Relaxed structures: amorphous Ta78Y22 oxide

A learned potential made each cell by melting and quenching, and DFT then relaxed it at 0 K.

A cell of the glass, with its volume free (O69Ta24Y6), relaxed in r2SCAN+rVV10:
99
Lattice="10.7877 0 0 0 10.7877 0 0 0 10.7877" pbc="T T T"
Ta 0.024 0.979 0.113
O 1.948 0.388 0.251
O 3.817 9.003 0.407
O 6.379 7.831 0.463
O 4.265 3.275 0.633
Ta 6.541 0.763 0.72
O 1.614 5.052 0.77
Ta 6.159 3.963 0.867
O 10.7 8.022 0.894
Ta 3.486 0.095 1.201
O 4.842 5.521 1.209
Ta 4.697 7.481 1.275
Y 8.416 8.711 1.263
O 9.594 5.798 1.575
O 8.202 0.199 1.851
O 9.232 3.226 2.01
O 5.437 0.007 2.079
O 10.672 0.901 2.067
O 6.631 2.352 2.075
O 2.896 7.149 2.334
O 6.949 4.829 2.39
Y 0.747 6.653 2.478
O 3.325 1.408 2.565
O 2.516 9.785 2.573
O 4.993 8.323 2.942
Ta 8.958 1.559 3.023
Ta 8.738 4.856 2.953
O 7.603 7.702 3.047
Y 5.294 1.63 3.726
Y 1.651 0.689 3.841
O 4.215 3.903 3.793
O 10.598 4.937 3.856
Ta 3.269 8.435 3.853
O 1.611 3.001 4.086
O 9.897 7.673 4.097
O 7.695 0.86 4.342
O 1.446 7.954 4.331
O 10.351 1.533 4.401
O 8.697 3.245 4.354
O 7.941 5.527 4.717
Ta 7.948 7.516 4.829
O 3.177 10.03 5.037
Ta 10.748 3.403 5.052
O 3.853 7.017 5.074
Ta 3.128 3.674 5.173
O 5.535 10.631 5.264
O 3.552 1.804 5.379
O 6.275 2.805 5.394
O 8.412 9.361 5.386
O 0.491 10.205 5.549
Ta 0.055 8.253 5.7
O 6.285 7.646 5.754
Ta 7.57 3.896 6.016
O 1.303 4.514 6.09
Ta 7.274 10.757 6.082
O 9.582 4.185 6.449
O 9.419 6.976 6.44
O 4.082 4.707 6.483
Ta 4.888 6.474 6.517
Ta 4.016 0.252 6.61
O 0.716 2.035 6.642
O 1.087 7.057 6.713
O 6.529 5.325 6.771
O 8.776 1.005 6.876
Ta 10.511 0.32 7.102
Ta 10.664 5.683 7.412
O 5.678 0.803 7.451
O 10.397 9.274 7.703
O 7.402 9.568 7.651
O 3.208 9.742 7.662
O 3.783 7.145 7.837
O 3.164 1.624 7.879
O 7.279 3.366 7.898
Ta 1.556 2.612 8.53
O 0.366 4.09 8.495
O 6.445 6.906 8.544
O 9.001 5.387 8.604
O 0.532 0.864 8.763
Ta 7.148 5.114 8.816
Y 5.019 2.408 8.962
O 2.998 3.894 9.091
O 0.259 6.594 9.109
O 5.165 9.206 9.106
Ta 3.445 8.455 9.192
Ta 6.966 8.658 9.194
O 5.455 4.553 9.65
O 1.657 8.907 9.567
Ta 10.654 8.35 9.821
O 8.691 7.962 9.86
O 3.561 6.741 10.317
O 6.666 2.363 10.447
O 1.157 2.623 10.393
O 9.999 10.135 10.425
O 9.481 2.181 10.481
O 7.284 10.129 10.484
O 4.756 0.734 10.563
Y 10.089 4.315 10.58
O 7.704 4.724 10.672
Ta 3.28 4.822 10.766

A cell of the glass, with its volume free (O69Ta24Y6), relaxed in r2SCAN+rVV10:
99
Lattice="10.9643 0 0 0 10.9643 0 0 0 10.9643" pbc="T T T"
Ta 10.845 0.027 0.121
O 2.556 2.584 0.346
O 8.755 2.829 0.269
O 2.36 8.706 0.347
Y 6.506 4.842 0.381
O 10.522 9.247 0.577
O 7.199 9.577 0.74
O 6.664 1.184 0.85
O 2.732 5.457 0.757
Y 9.713 7.23 0.834
O 1.912 0.138 1.319
O 10.81 1.475 1.428
O 4.448 10.451 1.458
O 5.168 3.639 1.611
Ta 9.735 3.194 1.747
O 0.339 6.329 1.748
O 0.598 3.802 1.819
O 4.307 8.028 1.918
Ta 2.76 9.363 1.962
Ta 1.792 2.098 2.14
Ta 6.262 10.818 2.056
O 8.756 4.801 2.255
Ta 1.853 5.582 2.494
O 6.326 6.138 2.486
O 3.522 1.475 2.772
O 2.723 3.696 2.853
O 8.576 7.421 2.903
O 1.968 7.738 2.995
O 8.944 2.339 3.18
Ta 4.572 2.993 3.242
O 7.83 10.941 3.223
O 3.737 5.86 3.372
O 6.295 8.976 3.364
O 9.996 9.862 3.367
O 5.889 1.398 3.45
Ta 4.963 7.24 3.541
Ta 7.661 5.412 3.671
O 1.791 10.085 3.704
O 0.933 1.67 3.81
Ta 8.23 9.025 3.8
O 6.753 3.729 3.889
O 0.941 5.142 4.173
Ta 10.879 0.186 4.376
Ta 7.601 1.809 4.463
O 3.788 8.165 4.706
Ta 1.802 8.556 4.862
O 9.031 5.626 4.979
O 6.21 6.287 5.037
O 4.229 3.223 5.128
O 0.246 7.559 5.118
O 9.54 1.15 5.278
Ta 10.886 5.591 5.638
O 8.368 8.663 5.567
O 7.188 0.396 5.736
O 0.419 10.062 5.808
O 7.934 2.947 5.954
O 10.665 3.782 6.265
O 2.338 1.683 6.717
O 2.521 8.987 6.652
O 1.482 6.065 6.784
Ta 3.837 2.701 6.95
Ta 5.916 5.791 6.896
O 5.272 9.806 6.851
O 5.209 1.528 7.078
Ta 9.504 2.483 7.081
O 4.633 4.555 7.278
O 10.052 6.469 7.445
Ta 6.521 0.162 7.485
O 5.155 7.288 7.515
Y 9.384 8.643 7.504
O 10.537 1.105 7.671
Y 1.385 10.881 7.678
O 7.448 5.668 7.946
Ta 3.993 8.908 7.879
O 7.962 1.475 8.116
O 0.442 8.63 8.315
O 7.51 9.618 8.313
Ta 1.114 6.822 8.475
O 9.436 3.766 8.579
O 3.346 10.489 8.667
O 2.865 7.499 8.905
O 3.634 2.663 9.007
Ta 9.111 5.563 9.016
O 1.888 4.958 9.126
O 6.005 0.543 9.442
O 8.596 7.737 9.51
O 5.093 8.887 9.613
O 1.201 0.378 9.823
O 6.703 3.292 9.815
O 10.792 6.289 9.836
Ta 7.514 1.683 10.054
O 4.659 5.167 10.085
Ta 6.961 8.674 10.072
Ta 3.099 4.132 10.195
O 9.202 0.477 10.319
Y 3.523 0.71 10.457
O 8.556 5.483 10.775
O 6.359 7.07 10.826
Y 4.05 7.208 10.809
